Relaxed crystal structures

CuMg2O3 (Immm), relaxed in r2SCAN+U+rVV10:
{"group": "Immm", "cell": {"a": 3.028, "b": 4.054, "c": 9.06}, "sites": [["Cu", "2a", 0, 0, 0], ["Mg", "4i", 0, 0, 0.3326], ["O", "2d", 0.5, 0, 0.5], ["O", "4j", 0.5, 0, 0.1726]]}

Cu3O4 (C2/c), relaxed in r2SCAN+U+rVV10:
{"group": "C2/c", "cell": {"a": 9.611, "b": 5.329, "c": 5.843, "beta": 96.58}, "sites": [["Cu", "4e", 0, 0.1319, 0.25], ["Cu", "8f", 0.2685, 0.1277, 0.2285], ["O", "8f", 0.1329, 0.362, 0.134], ["O", "8f", 0.1316, 0.8939, 0.1322]]}

Cu2B2O5 (P-1), relaxed in r2SCAN+U+rVV10:
{"group": "P-1", "cell": {"a": 3.233, "b": 6.085, "c": 9.345, "alpha": 102.23, "beta": 97.96, "gamma": 94.14}, "sites": [["Cu", "2i", 0.6591, 0.2196, 0.3543], ["Cu", "2i", 0.2434, 0.3845, 0.1052], ["B", "2i", 0.7101, 0.6923, 0.3656], ["B", "2i", 0.3323, 0.8807, 0.1658], ["O", "2i", 0.2216, 0.6896, 0.058], ["O", "2i", 0.2511, 0.0955, 0.1663], ["O", "2i", 0.7044, 0.487, 0.2698], ["O", "2i", 0.5633, 0.8689, 0.3034], ["O", "2i", 0.8298, 0.7346, 0.5121]]}

Cu3(BO3)2 (P-1), relaxed in r2SCAN+U+rVV10:
{"group": "P-1", "cell": {"a": 3.253, "b": 5.028, "c": 8.797, "alpha": 69.82, "beta": 60.28, "gamma": 62.09}, "sites": [["Cu", "1a", 0, 0, 0], ["Cu", "2i", 0.1042, 0.9127, 0.3432], ["B", "2i", 0.159, 0.3993, 0.2476], ["O", "2i", 0.271, 0.2252, 0.1293], ["O", "2i", 1.0113, 0.7075, 0.2181], ["O", "2i", 0.1826, 0.2292, 0.4057]]}

Cu3(BO3)2 (P-1), relaxed in r2SCAN+U+rVV10:
{"group": "P-1", "cell": {"a": 3.202, "b": 6.02, "c": 11.526, "alpha": 100.42, "beta": 91.07, "gamma": 90.97}, "sites": [["Cu", "2i", 0.4777, 0.1884, 0.29], ["Cu", "2i", 0.1988, 0.3724, 0.0856], ["Cu", "1b", 0, 0, 0.5], ["Cu", "1g", 0, 0.5, 0.5], ["B", "2i", 0.6261, 0.665, 0.2867], ["B", "2i", 0.2714, 0.8671, 0.1313], ["O", "2i", 0.1966, 0.6808, 0.0476], ["O", "2i", 0.1594, 0.0817, 0.1334], ["O", "2i", 0.5834, 0.4558, 0.2198], ["O", "2i", 0.4848, 0.8459, 0.2377], ["O", "2i", 0.8121, 0.7094, 0.395], ["O", "2i", -0.066, 0.2144, 0.3968]]}

Cu3(BO3)2 (Cmmm), relaxed in r2SCAN+U+rVV10:
{"group": "Cmmm", "cell": {"a": 5.877, "b": 7.507, "c": 4.884}, "sites": [["Cu", "2a", 0, 0, 0], ["Cu", "4f", 0.25, 0.25, 0.5], ["B", "4i", 0, 0.36, 0], ["O", "4g", 0.3197, 0, 0], ["O", "8n", 0, 0.2455, 0.2407]]}

Cu3(BO3)2 (I-4), relaxed in r2SCAN+U+rVV10:
{"group": "I-4", "cell": {"a": 11.895, "c": 3.233}, "sites": [["Cu", "2a", 0, 0, 0], ["Cu", "2c", 0, 0.5, 0.25], ["Cu", "8g", 0.1396, 0.2478, 0.2387], ["B", "8g", 0.0491, 0.7443, 0.0237], ["O", "8g", 0.0076, 0.339, 0.2348], ["O", "8g", 0.0186, 0.1626, 0.9568], ["O", "8g", 0.1585, 0.7343, 0.9089]]}
